Relaxed structures: I41md NbP(001) on C2/m In2Si2O7(010)

8 cells of NbP(001) on 3 of In2Si2O7(010), with [100] along [100]; the film is strained by +3.4% and −0.5% in the plane and −1.2% along its normal. The learned potential PET-MAD placed the film on the substrate, for up to three pairs of terminations. DFT then relaxed up to 6 Å on each side of the interface, with the rest of the substrate held and the rest of the film rigid, and the same atoms of each slab alone.

The interface (30 In, 40 Nb, 105 O, 40 P and 30 Si atoms), relaxed in r2SCAN+rVV10:
245
Lattice="-1.4686 6.4791 0 -14.1124 0 0 0 0 48" pbc="T T F"
O -13.401 1.803 6.882
O -8.697 1.803 6.882
O -3.993 1.803 6.882
O -11.591 4.679 6.88
O -6.887 4.679 6.88
O -2.183 4.679 6.88
In -10.145 3.241 6.991
In -5.441 3.241 6.991
In -0.737 3.241 6.991
O -11.761 0.001 7.984
O -7.056 0.001 7.984
O -2.352 0.001 7.984
Si -12.556 1.402 8.231
Si -7.852 1.402 8.231
Si -3.148 1.402 8.231
Si -12.435 5.078 8.231
Si -7.731 5.078 8.231
Si -3.026 5.078 8.231
O -11.324 2.439 8.506
O -6.62 2.439 8.506
O -1.916 2.439 8.506
O -13.668 4.042 8.507
O -8.964 4.042 8.507
O -4.26 4.042 8.507
O -13.48 1.422 9.585
O -8.776 1.422 9.585
O -4.072 1.422 9.585
O -11.512 5.057 9.586
O -6.808 5.057 9.586
O -2.104 5.057 9.586
In -10.144 3.241 10.082
In -5.44 3.241 10.082
In -0.736 3.241 10.082
In -9.409 0.001 10.997
In -4.705 0.001 10.997
In -0.001 0.001 10.997
O -10.812 1.713 11.351
O -6.108 1.713 11.351
O -1.404 1.713 11.351
O -14.179 4.766 11.353
O -9.475 4.766 11.353
O -4.771 4.766 11.353
O -12.944 0.712 12.68
O -8.24 0.712 12.68
O -3.536 0.712 12.68
Si -11.749 1.811 12.68
Si -7.045 1.811 12.68
Si -2.341 1.811 12.68
O -12.495 3.24 12.68
O -7.79 3.24 12.68
O -3.086 3.24 12.68
Si -13.24 4.668 12.68
Si -8.536 4.668 12.68
Si -3.831 4.668 12.68
O -12.045 5.768 12.68
O -7.341 5.768 12.68
O -2.637 5.768 12.68
O -10.827 1.716 14.026
O -6.123 1.716 14.026
O -1.419 1.716 14.026
O -14.162 4.764 14.026
O -9.458 4.764 14.026
O -4.754 4.764 14.026
In -9.408 0 14.34
In -4.704 0 14.34
In 0 0 14.34
In -10.143 3.24 15.33
In -5.438 3.24 15.33
In -0.734 3.24 15.33
O -13.428 1.524 15.644
O -8.723 1.524 15.644
O -4.019 1.524 15.644
O -11.562 4.955 15.644
O -6.857 4.955 15.644
O -2.153 4.955 15.644
O -11.76 0 16.991
O -7.056 0 16.991
O -2.352 0 16.991
Si -12.505 1.428 16.991
Si -7.801 1.428 16.991
Si -3.097 1.428 16.991
O -11.311 2.528 16.991
O -6.607 2.528 16.991
O -1.903 2.528 16.991
O -13.678 3.951 16.991
O -8.974 3.951 16.991
O -4.27 3.951 16.991
Si -12.484 5.051 16.991
Si -7.78 5.051 16.991
Si -3.075 5.051 16.991
O -13.428 1.524 18.337
O -8.723 1.524 18.337
O -4.019 1.524 18.337
O -11.562 4.955 18.337
O -6.857 4.955 18.337
O -2.153 4.955 18.337
In -10.143 3.24 18.651
In -5.438 3.24 18.651
In -0.734 3.24 18.651
In -9.408 0 19.641
In -4.704 0 19.641
In 0 0 19.641
O -10.827 1.716 19.955
O -6.123 1.716 19.955
O -1.419 1.716 19.955
O -14.162 4.764 19.955
O -9.458 4.764 19.955
O -4.754 4.764 19.955
O -12.944 0.712 21.301
O -8.24 0.712 21.301
O -3.536 0.712 21.301
Si -11.749 1.811 21.301
Si -7.045 1.811 21.301
Si -2.341 1.811 21.301
O -12.495 3.24 21.301
O -7.79 3.24 21.301
O -3.086 3.24 21.301
Si -13.24 4.668 21.301
Si -8.536 4.668 21.301
Si -3.831 4.668 21.301
O -12.045 5.768 21.301
O -7.341 5.768 21.301
O -2.637 5.768 21.301
O -10.799 1.721 22.616
O -6.115 1.717 22.638
O -1.436 1.714 22.646
O -14.197 4.739 22.611
O -9.445 4.785 22.639
O -4.759 4.795 22.639
In -14.104 0.014 22.969
In -4.687 0.035 23.015
In -10.903 6.444 22.984
In -10.04 3.225 23.877
In -5.417 3.272 23.896
In -0.8 3.267 23.939
O -8.726 1.468 24.267
O -13.555 1.593 24.297
O -4.062 1.628 24.312
O -2.07 5.01 24.368
O -11.285 4.951 24.505
O -6.707 5.031 24.484
O -13.271 6.394 24.669
O -2.482 0.022 25.311
Si -12.367 1.26 25.356
O -11.187 2.361 25.43
O -6.59 2.473 25.484
O -13.576 3.939 25.509
O -8.89 3.882 25.538
Si -12.556 5.193 25.501
Si -7.786 1.385 25.585
O -4.215 3.971 25.565
Si -3.122 5.164 25.604
O -8.539 6.437 25.619
Si -3.106 1.472 25.652
O -1.833 2.502 25.663
Si -7.769 5.041 25.742
O -12.868 1.032 26.886
O -8.596 1.522 27.011
O -12.294 5.677 27.03
O -3.884 1.501 27.081
In -14.297 2.755 27.085
In -10.236 3.236 27.084
In -5.494 3.221 27.071
O -2.424 5.324 27.073
O -7.164 4.849 27.27
Nb -11.554 0.196 28.707
Nb -8.016 1.147 28.937
Nb -2.15 5.854 28.924
Nb -5.664 5.148 29.115
Nb -4.72 1.744 29.166
Nb -12.176 3.479 29.269
Nb -8.837 4.313 29.258
Nb -1.466 2.644 29.442
P -10.126 2.154 29.924
P -3.545 3.944 29.949
P -14.235 4.783 29.924
P -10.879 5.631 29.863
P -2.695 0.517 29.974
P -13.463 1.402 29.957
P -6.787 3.046 30.037
P -7.59 6.392 30.013
Nb -11.804 1.848 31.829
Nb -12.54 5.125 31.804
Nb -4.399 0.229 31.879
Nb -1.028 1.034 31.868
Nb -8.493 2.658 31.852
Nb -5.132 3.491 31.864
Nb -1.77 4.312 31.856
Nb -9.235 5.922 31.853
P -9.786 0.645 32.789
P -6.439 1.458 32.796
P -3.076 2.268 32.785
P -13.833 3.092 32.789
P -10.529 3.888 32.778
P -7.189 4.7 32.798
P -3.819 5.505 32.799
P -14.569 6.316 32.788
Nb -2.723 0.65 34.696
Nb -13.491 1.46 34.696
Nb -10.146 2.269 34.696
Nb -6.802 3.079 34.696
Nb -3.457 3.889 34.696
Nb -14.225 4.699 34.696
Nb -10.88 5.509 34.696
Nb -7.536 6.319 34.696
P -11.451 0.244 35.612
P -8.106 1.054 35.612
P -4.762 1.864 35.612
P -1.417 2.674 35.612
P -12.185 3.484 35.612
P -8.841 4.294 35.612
P -5.496 5.104 35.612
P -2.151 5.914 35.612
Nb -9.776 0.646 37.479
Nb -6.432 1.456 37.479
Nb -3.087 2.266 37.479
Nb -13.855 3.076 37.479
Nb -10.51 3.886 37.479
Nb -7.166 4.696 37.479
Nb -3.821 5.506 37.479
Nb -14.589 6.316 37.479
P -4.392 0.24 38.431
P -1.047 1.05 38.431
P -11.815 1.86 38.431
P -8.47 2.67 38.431
P -5.126 3.48 38.431
P -1.782 4.29 38.431
P -12.549 5.1 38.431
P -9.205 5.91 38.431
Nb -11.444 0.24 40.372
Nb -8.099 1.05 40.372
Nb -4.755 1.86 40.372
Nb -1.41 2.67 40.372
Nb -12.178 3.479 40.372
Nb -8.834 4.289 40.372
Nb -5.489 5.099 40.372
Nb -2.144 5.909 40.372
P -2.718 0.644 41.221
P -13.486 1.454 41.221
P -10.141 2.264 41.221
P -6.797 3.074 41.221
P -3.452 3.884 41.221
P -14.22 4.694 41.221
P -10.875 5.504 41.221
P -7.531 6.313 41.221

The strained slab of I41md NbP(001) alone (40 Nb and 40 P atoms), relaxed in r2SCAN+rVV10:
80
Lattice="-1.4686 6.4791 0 -14.1124 0 0 0 0 25.6" pbc="T T F"
Nb -11.497 0.359 6.735
Nb -8.152 1.169 6.735
Nb -4.807 1.979 6.735
Nb -1.463 2.789 6.736
Nb -12.231 3.599 6.735
Nb -8.887 4.41 6.735
Nb -5.542 5.22 6.734
Nb -2.197 6.029 6.734
P -2.768 0.764 7.483
P -13.536 1.574 7.482
P -10.192 2.384 7.482
P -6.847 3.194 7.481
P -3.503 4.005 7.482
P -14.271 4.814 7.483
P -10.926 5.624 7.483
P -7.581 6.434 7.483
Nb -4.44 0.36 9.399
Nb -1.096 1.17 9.399
Nb -11.864 1.98 9.398
Nb -8.519 2.79 9.398
Nb -5.175 3.599 9.398
Nb -1.83 4.409 9.398
Nb -12.598 5.219 9.399
Nb -9.253 6.029 9.399
P -9.824 0.765 10.327
P -6.48 1.575 10.327
P -3.135 2.385 10.327
P -13.903 3.195 10.328
P -10.558 4.004 10.327
P -7.214 4.814 10.327
P -3.869 5.624 10.327
P -14.637 6.434 10.327
Nb -2.767 0.765 12.232
Nb -13.535 1.575 12.232
Nb -10.19 2.385 12.232
Nb -6.846 3.195 12.232
Nb -3.501 4.005 12.232
Nb -14.269 4.814 12.232
Nb -10.925 5.624 12.232
Nb -7.58 6.434 12.232
P -11.495 0.36 13.147
P -8.15 1.169 13.147
P -4.806 1.979 13.147
P -1.462 2.789 13.147
P -12.229 3.599 13.147
P -8.885 4.409 13.147
P -5.54 5.219 13.147
P -2.196 6.029 13.147
Nb -9.82 0.762 15.015
Nb -6.476 1.571 15.015
Nb -3.131 2.381 15.015
Nb -13.899 3.191 15.015
Nb -10.555 4.001 15.015
Nb -7.21 4.811 15.015
Nb -3.865 5.621 15.015
Nb -14.633 6.431 15.015
P -4.436 0.356 15.966
P -1.091 1.166 15.966
P -11.859 1.976 15.966
P -8.515 2.785 15.966
P -5.17 3.595 15.966
P -1.826 4.405 15.966
P -12.594 5.215 15.966
P -9.249 6.025 15.966
Nb -11.488 0.355 17.908
Nb -8.143 1.165 17.908
Nb -4.799 1.975 17.908
Nb -1.454 2.785 17.908
Nb -12.222 3.595 17.908
Nb -8.878 4.405 17.908
Nb -5.533 5.215 17.908
Nb -2.189 6.024 17.908
P -2.762 0.76 18.757
P -13.53 1.569 18.757
P -10.185 2.379 18.757
P -6.841 3.189 18.757
P -3.496 3.999 18.757
P -14.264 4.809 18.757
P -10.92 5.619 18.757
P -7.575 6.429 18.757
